Relaxed structures from a DFT study of atomic F adsorbed on bare GaAs(110)

They can include metastable forms and reference structures, such as a clean host or a free molecule. Learned potentials proposed many of the starting structures, and made any amorphous part.

A slab (As30FGa30, net moment 1 μB), relaxed in r2SCAN+rVV10 with the first 24 atoms held:
61
Lattice="11.9803 0 0 0 11.2952 0 0 0 25" pbc="T T F"
As 1.997 1.584 5
As 5.99 1.583 5.001
As 9.984 1.584 5
As 1.997 7.231 5
As 5.99 7.231 5
As 9.984 7.231 5
Ga 0 0.397 5.671
Ga 3.993 0.396 5.671
Ga 7.987 0.396 5.671
Ga 0 6.044 5.671
Ga 3.993 6.044 5.671
Ga 7.987 6.044 5.671
Ga 1.996 2.787 7.159
Ga 5.99 2.787 7.159
Ga 9.984 2.787 7.159
As 0 4.211 7.239
As 3.993 4.21 7.239
As 7.987 4.21 7.239
Ga 1.997 8.434 7.158
Ga 5.99 8.434 7.159
Ga 9.984 8.434 7.158
As 0 9.858 7.238
As 3.994 9.858 7.238
As 7.987 9.858 7.238
As 1.995 1.433 9.231
As 5.986 1.412 9.205
As 9.988 1.428 9.232
Ga 0.001 5.635 9.238
Ga 3.988 5.644 9.239
Ga 7.984 5.647 9.236
As 1.992 7.081 9.232
As 5.987 7.084 9.239
As 9.989 7.073 9.226
Ga 0.006 11.286 9.24
Ga 3.979 11.29 9.237
Ga 7.995 11.293 9.228
Ga 5.972 2.817 11.231
As 0.009 4.197 11.226
As 3.971 4.215 11.242
As 7.984 4.208 11.232
As 7.996 9.823 11.197
As 0.011 9.864 11.243
As 3.995 9.892 11.218
Ga 1.997 2.748 11.326
Ga 9.983 2.79 11.297
Ga 2.016 8.434 11.309
Ga 5.958 8.437 11.323
Ga 10.009 8.418 11.3
Ga 8.114 0.337 12.778
Ga 0.005 0.401 12.826
Ga 0.01 6.042 12.783
Ga 3.989 6.066 12.807
Ga 7.974 6.059 12.788
As 5.933 1.286 13.134
Ga 3.739 0.023 13.205
As 1.952 1.624 13.502
As 9.997 1.609 13.485
As 1.989 7.246 13.473
As 5.99 7.247 13.483
As 9.987 7.222 13.455
F 3.881 10.184 14.561
